Relaxed structures from a DFT study of Ru on Al's site in YAl3N4 (Cm)

They can include metastable forms and reference structures, such as a clean host or a free molecule. Learned potentials proposed many of the starting structures, and made any amorphous part.

A periodic cell (Al53N72RuY18, charge -2, atomic moments summing to 2.6 μB), relaxed in r2SCAN:
144
Lattice="-6.4205 -3.2708 -10.0826 -5.9223 -11.4476 0.0128 -11.8446 6.5415 0.0256" pbc="T T T"
Y -12.347 -8.179 -10.052
Y -18.157 -9.781 -10.014
Y -24.133 -8.182 -10.043
Y -18.139 -6.581 -9.996
N -15.287 -10.081 -8.762
N -15.272 -6.274 -8.77
N -12.223 -13.077 -8.727
N -12.162 -9.82 -8.723
N -18.419 -8.188 -8.703
N -12.157 -6.536 -8.724
N -18.114 -4.901 -8.677
N -12.209 -3.268 -8.738
N -18.12 -1.645 -8.722
N -12.216 -0.009 -8.703
N -18.143 1.616 -8.718
N -21.465 -8.178 -8.554
N -9.514 -8.186 -8.605
N -21.374 -4.917 -8.579
N -9.527 -4.915 -8.603
N -15.447 -3.22 -8.619
N -9.539 -1.683 -8.611
N -15.467 0.011 -8.611
Al -10.522 -13.078 -7.973
Al -10.477 -9.821 -7.985
Ru -16.32 -8.167 -8.038
Al -10.476 -6.547 -7.982
Al -16.374 -4.886 -7.992
Al -10.505 -3.285 -7.996
Al -16.41 -1.624 -7.986
Al -10.48 -0.021 -8.011
Al -16.442 1.63 -7.962
Al -13.697 -9.833 -7.661
Al -13.688 -6.523 -7.657
Al -19.612 -4.915 -7.595
Al -7.77 -4.914 -7.633
Al -13.689 -3.269 -7.623
Al -19.598 -1.643 -7.61
Al -7.78 -1.639 -7.633
Al -13.707 0.006 -7.609
Al -19.73 -8.177 -7.522
N -13.517 -8.18 -6.681
N -13.559 -11.454 -6.628
N -7.636 -6.553 -6.648
N -19.569 -6.496 -6.553
N -13.553 -4.899 -6.627
N -19.468 -3.264 -6.619
N -7.648 -3.279 -6.649
N -13.572 -1.644 -6.631
N -13.666 1.592 -6.569
N -11.046 -9.823 -6.119
N -11.05 -6.538 -6.117
N -16.972 -4.912 -6.096
N -11.072 -3.273 -6.129
N -16.97 -1.634 -6.11
N -5.168 -1.637 -6.128
N -11.091 0.003 -6.122
N -17.017 1.628 -6.103
N -17.214 -8.18 -5.896
Al -11.96 -11.44 -5.607
Al -11.949 -8.181 -5.617
Al -6.031 -6.556 -5.618
Al -17.934 -6.528 -5.551
Al -11.948 -4.911 -5.602
Al -17.853 -3.28 -5.597
Al -6.046 -3.272 -5.622
Al -11.956 -1.635 -5.613
Al -12.03 1.624 -5.567
Y -15.165 -8.16 -5.185
Y -9.158 0.037 -5.063
Y -9.12 -9.841 -5.041
Y -9.129 -6.552 -5.037
Y -15.04 -4.916 -5.008
Y -9.147 -3.265 -5.047
Y -15.044 -1.65 -5.006
Y -3.273 -1.633 -4.988
Y -15.123 1.616 -4.954
N -8.965 -8.203 -3.715
N -14.897 -6.588 -3.709
N -8.955 -4.904 -3.718
N -14.879 -3.281 -3.653
N -8.98 -1.607 -3.733
N -8.999 1.694 -3.743
N -8.984 -11.439 -3.646
N -12.206 -8.18 -3.573
N -6.299 -6.557 -3.579
N -12.229 -4.916 -3.572
N -6.3 -3.262 -3.582
N -12.238 -1.638 -3.565
N -14.909 -0.036 -3.638
N -6.307 0.022 -3.59
N -14.909 3.267 -3.635
N -18.172 -6.518 -3.476
N -18.132 -3.29 -3.55
N -12.27 1.609 -3.495
Al -7.26 -8.21 -2.971
Al -7.262 -4.908 -2.958
Al -7.274 -1.604 -2.989
Al -7.298 1.672 -2.988
Al -13.195 -6.567 -2.941
Al -19.122 -4.913 -2.889
Al -13.172 -3.28 -2.902
Al -13.203 -0.012 -2.902
Al -13.201 3.271 -2.913
Al -10.45 -8.18 -2.596
Al -16.366 -6.548 -2.571
Al -10.445 -4.91 -2.602
Al -4.546 -3.268 -2.555
Al -10.456 -1.629 -2.604
Al -4.556 0.016 -2.57
Al -10.466 1.654 -2.603
Al -16.358 -3.291 -2.543
Al -16.387 -0.028 -2.532
N -10.309 -6.543 -1.651
N -10.318 -3.267 -1.658
N -10.339 -9.803 -1.579
N -16.199 -4.92 -1.561
N -4.424 -4.919 -1.588
N -4.431 -1.625 -1.578
N -10.339 0.009 -1.616
N -10.331 3.275 -1.59
N -16.254 -1.662 -1.547
N -7.831 -1.593 -1.163
N -7.823 -8.219 -1.144
N -13.708 -6.559 -1.058
N -7.82 -4.905 -1.112
N -1.904 -0.005 -1.058
N -7.846 1.649 -1.112
N -13.698 -3.265 -1.028
N -13.766 -0.011 -1.032
N -13.779 3.267 -1.039
Al -8.723 -9.819 -0.559
Al -8.711 -6.574 -0.605
Al -2.807 -4.916 -0.554
Al -8.711 -3.239 -0.616
Al -8.725 0.015 -0.603
Al -8.714 3.287 -0.572
Al -14.57 -4.913 -0.505
Al -14.63 -1.661 -0.519
Al -2.81 -1.633 -0.549
Y -5.946 -8.172 0.011
Y -5.967 -1.64 0.012
Y -11.818 -0.021 0.022
Y -5.932 1.648 0.004
Y -11.834 3.258 0.01

A periodic cell (Al53N72RuY18, atomic moments summing to 0.9 μB), relaxed in r2SCAN:
144
Lattice="-6.4205 -3.2708 -10.0826 -5.9223 -11.4476 0.0128 -11.8446 6.5415 0.0256" pbc="T T T"
Y -18.25 -3.294 -10.051
Y -18.257 -0.009 -10.053
Y -18.212 -9.764 -10.006
Y -18.2 -6.589 -9.995
N -12.192 -13.088 -8.724
N -15.346 -9.915 -8.706
N -12.172 -9.815 -8.734
N -12.169 -6.535 -8.735
N -15.341 -6.438 -8.706
N -18.113 -4.93 -8.688
N -12.198 -3.257 -8.731
N -18.115 -1.65 -8.711
N -12.202 0.025 -8.71
N -18.113 1.632 -8.71
N -21.357 -8.178 -8.56
N -9.517 -8.179 -8.605
N -21.366 -4.907 -8.577
N -9.523 -4.905 -8.608
N -15.446 -3.263 -8.606
N -9.53 -1.641 -8.613
N -15.451 -0.004 -8.604
N -18.13 -8.181 -8.536
Al -10.482 -9.811 -7.988
Al -10.479 -6.542 -7.989
Al -16.399 -4.887 -7.964
Al -10.493 -3.274 -7.989
Al -16.41 -1.634 -7.971
Al -10.49 -0.018 -7.984
Al -16.409 1.631 -7.962
Ru -16.263 -8.176 -7.901
Al -22.333 -6.539 -7.949
Al -13.654 -9.837 -7.635
Al -13.649 -6.515 -7.632
Al -19.615 -4.904 -7.588
Al -7.755 -4.908 -7.63
Al -13.678 -3.267 -7.617
Al -19.599 -1.639 -7.603
Al -7.758 -1.64 -7.633
Al -13.699 -0.003 -7.604
Al -19.64 -8.178 -7.48
N -13.608 -8.176 -6.679
N -13.564 -11.453 -6.634
N -19.544 -6.5 -6.559
N -7.64 -6.546 -6.644
N -13.559 -4.898 -6.628
N -19.475 -3.267 -6.611
N -7.643 -3.272 -6.648
N -13.559 -1.641 -6.629
N -13.629 1.593 -6.573
N -11.079 -9.804 -6.123
N -11.081 -6.547 -6.123
N -16.975 -4.914 -6.09
N -11.06 -3.272 -6.12
N -16.971 -1.637 -6.101
N -5.157 -1.632 -6.131
N -11.072 0.006 -6.112
N -17.003 1.633 -6.106
N -17.173 -8.177 -5.953
Al -11.958 -11.443 -5.605
Al -11.979 -8.176 -5.61
Al -6.028 -6.55 -5.617
Al -11.948 -4.904 -5.599
Al -17.862 -3.271 -5.583
Al -6.036 -3.271 -5.623
Al -11.948 -1.64 -5.599
Al -17.932 -6.508 -5.529
Al -12.016 1.604 -5.543
Y -15.145 -8.168 -5.067
Y -9.145 -9.815 -5.04
Y -9.148 -6.548 -5.041
Y -15.042 -4.907 -4.999
Y -9.135 -3.269 -5.034
Y -15.043 -1.646 -5.003
Y -3.264 -1.63 -4.994
Y -9.139 0.01 -5.034
Y -15.112 1.622 -4.966
N -8.993 -11.426 -3.663
N -8.986 -8.181 -3.693
N -14.905 -6.562 -3.671
N -8.985 -4.912 -3.694
N -8.989 -1.63 -3.692
N -8.999 1.66 -3.705
N -12.235 -8.177 -3.569
N -6.307 -6.55 -3.575
N -12.239 -4.911 -3.563
N -14.891 -3.277 -3.645
N -6.312 -3.269 -3.581
N -12.238 -1.638 -3.555
N -14.908 -0.023 -3.643
N -6.32 0.011 -3.584
N -14.909 3.268 -3.643
N -18.175 -6.523 -3.497
N -18.149 -3.278 -3.542
N -12.256 1.618 -3.512
Al -7.276 -8.189 -2.961
Al -7.272 -4.911 -2.963
Al -7.277 -1.623 -2.964
Al -7.294 1.652 -2.961
Al -13.198 -6.554 -2.926
Al -19.135 -4.898 -2.899
Al -13.183 -3.275 -2.906
Al -13.206 -0.01 -2.904
Al -13.207 3.269 -2.909
Al -10.473 -8.177 -2.583
Al -16.386 -6.541 -2.552
Al -10.473 -4.909 -2.587
Al -4.551 -3.273 -2.567
Al -10.472 -1.633 -2.579
Al -4.558 0.013 -2.576
Al -10.468 1.641 -2.571
Al -16.38 -3.279 -2.548
Al -16.39 -0.019 -2.539
N -10.354 -9.804 -1.582
N -10.352 -6.542 -1.597
N -16.238 -4.91 -1.559
N -4.424 -4.915 -1.591
N -10.351 -3.273 -1.598
N -16.252 -1.653 -1.554
N -4.428 -1.629 -1.597
N -10.344 0.002 -1.592
N -10.338 3.276 -1.58
N -7.835 -8.194 -1.108
N -7.834 -4.906 -1.109
N -7.836 -1.617 -1.113
N -1.927 0.003 -1.072
N -7.848 1.642 -1.089
N -13.723 -6.542 -1.039
N -13.714 -3.277 -1.022
N -13.765 -0.008 -1.037
N -13.773 3.27 -1.042
Al -8.736 -9.811 -0.563
Al -8.714 -6.554 -0.617
Al -2.809 -4.912 -0.559
Al -8.711 -3.258 -0.619
Al -2.813 -1.634 -0.563
Al -8.728 0.006 -0.578
Al -8.722 3.279 -0.557
Al -14.629 -4.909 -0.528
Al -14.638 -1.649 -0.522
Y -5.925 -8.183 0.009
Y -17.756 -4.911 0.036
Y -5.928 -4.905 0.013
Y -5.93 -1.626 0.009
Y -5.93 1.658 0.011

A periodic cell (Al53N72RuY18, charge +2, atomic moments summing to 0.9 μB), relaxed in r2SCAN:
144
Lattice="-6.4205 -3.2708 -10.0826 -5.9223 -11.4476 0.0128 -11.8446 6.5415 0.0256" pbc="T T T"
Y -18.248 -9.773 -10.028
Y -18.245 -6.576 -10.025
N -12.175 -13.087 -8.729
N -12.169 -9.812 -8.743
N -12.166 -6.538 -8.739
N -18.114 -4.932 -8.716
N -12.185 -3.256 -8.726
N -18.108 -1.647 -8.719
N -12.195 0.033 -8.728
N -18.096 1.639 -8.717
N -21.308 -8.177 -8.579
N -9.514 -8.175 -8.618
N -15.42 -6.516 -8.55
N -21.358 -4.903 -8.591
N -9.514 -4.901 -8.62
N -15.442 -3.277 -8.598
N -9.52 -1.625 -8.61
N -15.439 -0.005 -8.608
N -15.42 -9.835 -8.546
N -18.002 -8.176 -8.541
Al -10.465 -9.808 -7.997
Al -22.315 -6.536 -7.96
Al -10.459 -6.539 -7.997
Al -10.479 -3.278 -7.985
Al -16.411 -1.628 -7.973
Al -16.396 1.631 -7.974
Ru -16.191 -8.176 -7.929
Al -16.446 -4.828 -7.934
Al -10.525 -0.074 -7.947
Al -19.613 -4.895 -7.607
Al -7.741 -4.904 -7.638
Al -13.665 -3.263 -7.615
Al -19.592 -1.634 -7.612
Al -7.735 -1.643 -7.632
Al -13.695 -0.008 -7.618
Al -13.539 -9.833 -7.542
Al -19.61 -8.176 -7.503
Al -13.538 -6.518 -7.541
N -7.633 -6.54 -6.654
N -7.626 -3.271 -6.652
N -13.539 -11.464 -6.618
N -13.557 -8.175 -6.632
N -19.487 -6.518 -6.602
N -13.539 -4.888 -6.614
N -19.474 -3.268 -6.622
N -13.548 -1.634 -6.631
N -13.569 1.614 -6.613
N -11.076 -9.809 -6.129
N -17.038 -8.175 -6.075
N -11.074 -6.541 -6.125
N -16.976 -4.891 -6.09
N -11.041 -3.268 -6.113
N -16.974 -1.633 -6.107
N -5.125 -1.637 -6.135
N -11.058 -0.011 -6.104
N -16.979 1.634 -6.114
Al -11.928 -11.462 -5.587
Al -11.93 -8.175 -5.572
Al -17.9 -6.484 -5.559
Al -11.927 -4.89 -5.585
Al -17.869 -3.251 -5.579
Al -6.014 -3.272 -5.63
Al -11.945 -1.651 -5.588
Al -17.864 0 -5.603
Al -11.981 1.582 -5.57
Y -9.136 -9.808 -5.042
Y -15.062 -8.174 -5.01
Y -9.131 -6.539 -5.045
Y -15.038 -4.899 -4.998
Y -9.11 -3.273 -5.032
Y -15.047 -1.636 -5.014
Y -3.219 -1.63 -5.023
Y -9.119 -0.009 -5.02
Y -15.075 1.631 -5
N -8.985 -11.431 -3.683
N -8.991 -8.171 -3.686
N -14.898 -6.547 -3.665
N -8.992 -4.912 -3.676
N -14.897 -3.267 -3.656
N -8.984 -1.642 -3.669
N -14.905 -0.006 -3.665
N -8.983 1.638 -3.691
N -14.903 3.271 -3.666
N -12.239 -8.18 -3.564
N -18.155 -6.536 -3.552
N -6.312 -6.544 -3.582
N -12.242 -4.905 -3.562
N -6.313 -3.271 -3.585
N -12.238 -1.634 -3.561
N -6.312 -0.001 -3.576
N -12.231 1.637 -3.566
N -18.154 -3.267 -3.547
Al -7.272 -8.18 -2.968
Al -7.26 -4.909 -2.984
Al -7.265 -1.633 -2.959
Al -13.194 -6.545 -2.925
Al -19.128 -4.893 -2.919
Al -13.195 -3.264 -2.92
Al -13.205 -0.002 -2.927
Al -7.279 1.63 -2.946
Al -13.202 3.272 -2.929
Al -10.483 -8.191 -2.589
Al -16.384 -6.54 -2.557
Al -10.5 -4.907 -2.604
Al -16.385 -3.268 -2.558
Al -4.543 -3.27 -2.587
Al -10.487 -1.623 -2.587
Al -16.386 -0.005 -2.557
Al -4.543 0.003 -2.586
Al -10.462 1.638 -2.572
N -10.353 -9.809 -1.588
N -10.38 -6.543 -1.594
N -16.254 -4.906 -1.572
N -4.425 -4.906 -1.604
N -10.378 -3.272 -1.592
N -16.258 -1.639 -1.57
N -4.422 -1.633 -1.608
N -10.348 0 -1.593
N -10.338 3.274 -1.592
N -7.848 -8.173 -1.09
N -7.848 -4.906 -1.104
N -7.841 -1.638 -1.081
N -13.766 0.002 -1.065
N -1.926 0.009 -1.092
N -7.846 1.63 -1.081
N -13.761 3.274 -1.065
N -13.733 -6.541 -1.049
N -13.732 -3.274 -1.043
Al -8.721 -6.545 -0.718
Al -8.719 -3.265 -0.714
Al -8.74 -9.813 -0.568
Al -14.646 -4.906 -0.551
Al -2.806 -1.634 -0.581
Al -8.738 0.003 -0.568
Al -14.651 1.639 -0.554
Al -8.727 3.271 -0.562
Al -14.644 -1.635 -0.547
Y -5.914 -8.186 0.003
Y -17.764 -4.91 0.029
Y -5.916 -4.903 0.001
Y -5.907 -1.624 0.008
Y -11.845 -0.009 0.016
Y -5.926 1.653 0.007
Y -11.835 3.27 0.024

A periodic cell (Al26N36RuY9, charge -3, atomic moments summing to 1.8 μB), relaxed in r2SCAN:
72
Lattice="0 -9.8123 0 9.1326 0 5.0285 -8.6343 -4.9061 5.0669" pbc="T T T"
N 0.094 -1.634 1.247
N 0.09 -8.266 1.253
N 0.137 -4.981 1.301
Al 1.793 -8.251 2.021
Al 1.802 -1.623 2.007
Al 1.836 -4.967 2.052
Al -1.349 -8.229 2.429
Al -1.334 -4.961 2.433
Al -1.353 -1.669 2.413
Al 4.513 -6.533 2.49
Al 4.472 -9.812 2.562
N -1.244 -9.867 3.432
N -1.2 -6.59 3.416
N -1.207 -3.319 3.379
N 4.558 -8.122 3.525
N 4.627 -4.879 3.48
N 4.555 -1.681 3.534
N 1.24 -8.274 3.841
N 1.252 -1.643 3.814
N 1.302 -4.977 3.891
N -4.628 -9.843 3.995
N 7.07 -6.463 4.043
N 7.165 -3.246 3.973
N -4.534 -6.591 4.063
N -4.57 -3.303 4.061
N 6.904 -9.805 4.183
Al 0.425 -3.304 4.345
Al 0.364 -9.879 4.42
Al 0.416 -6.635 4.433
Al -5.489 -11.49 4.53
Al -5.492 -8.198 4.512
Al 6.206 -8.14 4.511
Al 6.252 -4.859 4.513
Al 6.198 -1.645 4.527
Al -5.459 -4.953 4.552
Y -2.707 -9.775 5.075
Y 3.055 -8.199 5.11
Y 3.162 -4.939 5.119
Y 3.031 -1.734 5.13
Y -2.593 -13.082 5.152
Y -2.571 -6.479 5.183
N 0.446 -3.03 6.217
N 0.346 -6.912 6.342
N -2.657 -11.383 6.437
N 3.337 -9.865 6.404
N 3.424 -6.582 6.439
N -5.848 -11.489 6.524
N -5.852 -8.206 6.507
N -2.588 -8.162 6.475
N -5.851 -4.935 6.539
N -2.769 -4.875 6.512
N 3.421 -3.333 6.474
N 0.071 -9.9 6.571
N 5.996 -8.188 6.595
N 6.026 -4.923 6.557
N 5.992 -1.681 6.574
Al 5.049 -9.842 7.144
Al -0.824 -8.223 7.136
Al -0.933 -11.577 7.214
Al 5.096 -6.575 7.211
Al 5.093 -3.304 7.223
Ru -0.792 -4.31 7.275
Al 1.862 -9.87 7.538
Al 1.882 -6.614 7.483
Al 1.874 -3.327 7.542
Al -4.112 -8.167 7.551
N 2.055 -11.482 8.526
N 2.035 -8.23 8.514
N 2.12 -5.006 8.498
Y 0.368 -4.936 9.868
Y 0.437 -11.519 10.012
Y 0.487 -8.227 10.074

A periodic cell (Al26N36RuY9, charge -3, atomic moments summing to 1.9 μB), relaxed in r2SCAN:
72
Lattice="0 -9.8123 0 9.1326 0 5.0285 -8.6343 -4.9061 5.0669" pbc="T T T"
N 0.084 -8.165 1.217
N 0.134 -4.801 1.211
N 0.053 -1.575 1.226
N 2.602 -9.776 1.544
Al 1.754 -8.163 2.021
Al 1.83 -4.819 1.981
Al 1.735 -1.57 2.029
Al -1.322 -8.158 2.4
Al -1.294 -4.811 2.404
Al -1.381 -1.575 2.393
Al 4.328 -9.834 2.501
Al 4.513 -6.576 2.494
Al 4.455 -3.31 2.5
N -1.215 -6.471 3.344
N -1.242 -9.763 3.431
N -1.201 -3.185 3.387
N 4.589 -8.211 3.501
N 4.55 -4.961 3.527
N 4.597 -1.666 3.472
N 1.194 -8.121 3.828
N 1.256 -4.752 3.761
N 1.249 -11.332 3.873
N 7.077 -0.064 3.929
N -4.421 -12.942 4.026
N -4.628 -9.795 3.959
N -4.537 -6.614 3.963
N 7.152 -6.562 3.969
N 7.009 -3.363 4.047
Al 0.447 -6.411 4.294
Al 0.361 -9.728 4.421
Al 6.266 -8.241 4.444
Al 0.42 -3.15 4.396
Al -5.467 -11.442 4.48
Al -5.451 -8.163 4.521
Al 6.226 -1.646 4.47
Al 6.19 -4.967 4.555
Al -5.156 -4.854 4.745
Y -2.732 -9.94 5.047
Y 3.112 -11.429 5.079
Y 3.031 -8.049 5.107
Y -2.59 -6.629 5.129
Y 3.01 -4.911 5.155
Y -2.437 -3.386 5.234
N -3.509 -4.986 5.99
N 1.051 -6.331 6.097
N 0.289 -12.789 6.369
N 3.34 -9.743 6.362
N -2.753 -8.34 6.429
N 3.674 -6.505 6.397
N 3.437 -3.244 6.405
N -2.588 -11.497 6.507
N -5.858 -11.418 6.497
N 5.991 -11.403 6.51
N 6.091 -8.202 6.502
N -5.861 -8.117 6.502
N 0.062 -9.704 6.573
N 6.102 -4.869 6.555
Al 5.056 -9.765 7.112
Ru -0.464 -5.726 7.113
Al -0.832 -11.411 7.156
Al 5.272 -6.539 7.183
Al 5.123 -3.237 7.191
Al -1.104 -8.194 7.276
Al 1.893 -9.741 7.521
Al 1.94 -3.225 7.504
Al 2.301 -6.439 7.628
N 2.046 -11.395 8.483
N 2.108 -8.13 8.504
N 2.304 -4.801 8.589
Y 0.433 -8.085 9.927
Y 0.508 -4.875 9.878
Y 0.484 -11.393 10.038

A periodic cell (Al26N36RuY9, charge +3, net moment 2 μB), relaxed in HSE06:
72
Lattice="0 -9.8123 0 9.1326 0 5.0285 -8.6343 -4.9061 5.0669" pbc="T T T"
Y 0.012 -9.815 0.046
N 0.159 -8.173 1.35
N 0.143 -4.908 1.348
N 0.159 -1.644 1.349
Al 1.874 -4.907 2.04
Al 1.873 -8.166 2.071
Al 1.872 -1.648 2.072
Al -1.349 -8.194 2.431
Al -1.376 -4.909 2.404
Al -1.348 -1.625 2.433
Al 4.533 -9.813 2.517
N -1.224 -9.815 3.422
N 4.713 -8.177 3.426
N -1.268 -6.548 3.415
N 4.705 -4.907 3.42
N -1.268 -3.273 3.417
N 4.712 -1.635 3.427
N 1.283 -8.173 3.946
N 1.281 -4.907 3.912
N 1.281 -1.641 3.946
N -4.617 -9.813 3.955
N -4.626 -6.537 3.972
N -4.628 -3.276 3.97
Al 0.403 -6.539 4.244
Al 0.402 -3.276 4.25
Al 0.383 -9.813 4.445
Al -5.501 -11.43 4.495
Al -5.5 -8.195 4.497
Al 6.277 -8.09 4.488
Al -5.5 -4.907 4.516
Al 6.3 -4.907 4.475
Al 6.276 -1.724 4.488
Y -2.703 -9.81 5.032
Y 3.204 -8.172 5.048
Y 3.202 -4.91 5.027
Y 3.201 -1.646 5.048
Y -8.619 -11.445 5.068
Y -8.621 -8.184 5.067
Y -2.707 -6.523 5.057
Y -2.709 -3.282 5.055
N -2.567 -11.465 6.373
N 3.348 -9.816 6.369
N -2.568 -8.154 6.373
N 3.375 -6.533 6.379
N 3.376 -3.285 6.377
N -5.809 -11.448 6.516
N 0.093 -9.811 6.525
N -5.809 -8.178 6.517
N 6.029 -8.182 6.463
N -5.772 -4.908 6.53
N -2.45 -4.902 6.527
N 6.018 -4.908 6.483
N 6.031 -1.632 6.464
N 0.079 -6.491 6.605
N 0.083 -3.321 6.595
Al 5.054 -9.814 7.111
Al 5.081 -6.535 7.12
Al 5.081 -3.281 7.119
Al -0.915 -11.371 7.183
Al -0.916 -8.251 7.184
Ru -0.739 -4.904 7.189
Al -4.057 -11.437 7.493
Al 1.896 -9.814 7.506
Al -4.057 -8.188 7.493
Al 2.042 -6.549 7.609
Al 2.043 -3.267 7.608
N 2.016 -11.44 8.5
N 2.017 -8.189 8.501
N 2.001 -4.908 8.534
N -1.431 -11.433 9.02
N -1.432 -8.193 9.02
N -1.428 -4.908 8.962

A periodic cell (Al26N36RuY9, charge +2, net moment 1 μB), relaxed in HSE06:
72
Lattice="0 -9.8123 0 9.1326 0 5.0285 -8.6343 -4.9061 5.0669" pbc="T T T"
Y 0.006 -6.53 0.008
Y 0.005 -3.266 0.007
N 0.152 -8.179 1.335
N 0.151 -1.618 1.335
N 0.135 -4.897 1.351
Al 1.865 -8.17 2.068
Al 1.86 -4.896 2.054
Al 1.864 -1.624 2.067
Al -1.347 -8.184 2.433
Al -1.372 -4.899 2.42
Al -1.347 -1.615 2.434
Al 4.584 -9.803 2.535
N -1.23 -9.806 3.43
N 4.681 -8.146 3.438
N -1.26 -6.539 3.428
N 4.702 -4.897 3.423
N -1.261 -3.262 3.429
N 4.679 -1.647 3.439
N 1.276 -8.165 3.945
N 1.284 -4.896 3.934
N 1.272 -1.627 3.944
N -4.628 -9.802 3.964
N -4.624 -6.529 3.978
N -4.626 -3.264 3.978
Al 0.399 -6.532 4.302
Al 0.397 -3.262 4.307
Al 0.379 -9.803 4.446
Al -5.51 -11.426 4.496
Al -5.51 -8.179 4.498
Al 6.275 -8.117 4.469
Al -5.508 -4.898 4.51
Al 6.303 -4.897 4.47
Al 6.275 -1.676 4.468
Y -2.713 -9.8 5.039
Y 9.098 -9.805 5.024
Y 3.211 -4.901 5.038
Y 3.186 -11.445 5.052
Y 3.191 -8.165 5.052
Y -2.708 -6.503 5.072
Y -2.711 -3.286 5.072
N -2.577 -11.455 6.377
N 3.345 -9.806 6.375
N -2.577 -8.146 6.378
N 3.368 -6.529 6.382
N 3.369 -3.27 6.38
N -5.821 -11.436 6.516
N 0.09 -9.801 6.522
N -5.821 -8.17 6.518
N 6.023 -8.173 6.478
N -5.764 -4.897 6.533
N -2.454 -4.895 6.539
N 6.016 -4.897 6.493
N 6.025 -1.622 6.477
N 0.103 -6.532 6.581
N 0.103 -3.26 6.574
Al 5.051 -9.804 7.118
Al 5.074 -6.532 7.124
Al 5.074 -3.263 7.125
Al -0.914 -11.372 7.177
Al -0.915 -8.23 7.178
Ru -0.669 -4.895 7.158
Al -4.066 -11.429 7.499
Al 1.89 -9.805 7.509
Al -4.066 -8.177 7.5
Al 1.999 -6.546 7.582
Al 2.002 -3.252 7.581
N 2.006 -11.432 8.502
N 2.007 -8.178 8.503
N 1.994 -4.898 8.512
N -1.488 -14.709 8.991
N -1.432 -11.429 9.021
N -1.433 -8.176 9.022

A periodic cell (Al26N36RuY9, charge +1), relaxed in HSE06:
72
Lattice="0 -9.8123 0 9.1326 0 5.0285 -8.6343 -4.9061 5.0669" pbc="T T T"
Y 0.009 -6.532 0.008
Y 0.008 -3.263 0.007
N 0.146 -8.187 1.325
N 0.139 -4.897 1.35
N 0.144 -1.609 1.324
Al 1.856 -8.175 2.069
Al 1.854 -4.896 2.072
Al 1.854 -1.619 2.069
Al -1.338 -8.178 2.442
Al -1.355 -4.899 2.439
Al -1.338 -1.621 2.443
N -1.227 -9.805 3.436
N 4.672 -8.143 3.447
N -1.244 -6.537 3.438
N 4.704 -4.898 3.426
N -1.244 -3.263 3.44
N 4.67 -1.651 3.449
N 7.113 -9.803 3.94
N 1.277 -8.168 3.94
N 1.29 -4.897 3.947
N 1.272 -1.623 3.939
N -4.624 -9.803 3.971
N -4.628 -6.527 3.981
N -4.629 -3.266 3.981
Al 0.385 -9.801 4.447
Al 0.397 -6.536 4.383
Al 0.397 -3.258 4.386
Al -5.513 -11.431 4.495
Al -5.512 -8.174 4.496
Al 6.277 -8.128 4.467
Al -5.525 -4.897 4.497
Al 6.313 -4.897 4.461
Al 6.277 -1.666 4.467
Y -2.707 -9.799 5.05
Y 3.217 -4.899 5.045
Y 3.18 -11.446 5.054
Y 3.186 -8.166 5.054
Y -2.708 -6.509 5.075
Y -2.71 -3.282 5.075
N -2.57 -11.45 6.388
N 3.354 -9.806 6.38
N -2.572 -8.152 6.389
N 3.371 -6.531 6.386
N 3.373 -3.267 6.385
N -5.823 -11.436 6.52
N 0.1 -9.801 6.517
N -5.822 -8.169 6.52
N 6.026 -8.169 6.491
N 0.156 -6.574 6.523
N -5.783 -4.898 6.532
N -2.517 -4.896 6.506
N 6.025 -4.898 6.496
N 0.159 -3.217 6.517
N 6.027 -1.625 6.492
Al 5.059 -9.804 7.124
Al 5.073 -6.533 7.13
Ru -0.692 -4.895 7.141
Al 5.073 -3.262 7.131
Al -0.882 -11.397 7.158
Al -0.884 -8.206 7.159
Al -4.062 -11.433 7.504
Al 1.893 -9.805 7.51
Al -4.062 -8.174 7.505
Al 1.946 -6.554 7.539
Al 1.946 -3.243 7.537
Al -4.051 -14.709 7.586
N 2.008 -11.431 8.502
N 2.008 -8.179 8.502
N 1.976 -4.898 8.484
N -1.423 -11.434 9.015
N -1.424 -8.171 9.015
Y 0.439 -14.711 10.059

A periodic cell (Al26N36RuY9, net moment 1 μB), relaxed in HSE06:
72
Lattice="0 -9.8123 0 9.1326 0 5.0285 -8.6343 -4.9061 5.0669" pbc="T T T"
N 0.135 -8.192 1.308
N 0.147 -4.897 1.333
N 0.133 -1.603 1.308
Al 1.846 -8.184 2.06
Al 1.858 -4.896 2.067
Al 1.845 -1.609 2.059
Al -1.334 -8.169 2.448
Al -1.337 -4.9 2.439
Al -1.334 -1.629 2.45
Al 4.556 -9.804 2.547
N -1.233 -9.805 3.44
N -1.222 -6.53 3.439
N 4.715 -4.898 3.414
N -1.225 -3.271 3.44
N 4.641 -8.126 3.472
N 4.638 -1.668 3.474
N 1.275 -8.179 3.911
N 1.319 -4.896 3.932
N 1.272 -1.613 3.909
N -4.627 -9.802 3.977
N 7.016 -9.802 4.05
N -4.61 -6.519 3.997
N -4.611 -3.273 3.997
Al 0.388 -9.802 4.431
Al 0.415 -6.534 4.415
Al 6.328 -4.896 4.444
Al 0.413 -3.26 4.414
Al -5.507 -11.441 4.491
Al -5.508 -8.163 4.491
Al 6.253 -8.136 4.498
Al -5.532 -4.897 4.501
Al 6.252 -1.655 4.499
Y 3.238 -4.9 5.042
Y 3.15 -11.454 5.069
Y -8.622 -11.442 5.062
Y -2.707 -9.802 5.061
Y -8.623 -8.165 5.062
Y 3.156 -8.157 5.069
Y -2.676 -6.487 5.093
Y -2.678 -3.305 5.093
N -2.564 -11.457 6.392
N 3.361 -9.806 6.383
N -2.565 -8.146 6.392
N 0.21 -6.613 6.421
N 3.389 -6.521 6.396
N 3.39 -3.279 6.395
N 0.212 -3.178 6.421
N -5.823 -11.439 6.509
N 0.11 -9.801 6.509
N -5.823 -8.166 6.508
N 6.021 -8.155 6.532
N -5.797 -4.897 6.533
N -2.576 -4.897 6.545
N 6.041 -4.897 6.494
N 6.023 -1.639 6.532
Al -0.851 -11.426 7.134
Al 5.064 -9.804 7.131
Al -0.852 -8.177 7.135
Al 5.082 -6.527 7.146
Al 5.082 -3.267 7.146
Ru -0.731 -4.894 7.173
Al -4.061 -11.439 7.505
Al 1.894 -9.805 7.509
Al -4.062 -8.168 7.505
Al 1.915 -6.544 7.497
Al 1.917 -3.254 7.498
N 2.013 -11.441 8.489
N 2.013 -8.169 8.488
N 1.965 -4.899 8.475
N -1.42 -11.447 9.008
N -1.422 -8.156 9.008
Y 0.392 -14.71 10.032
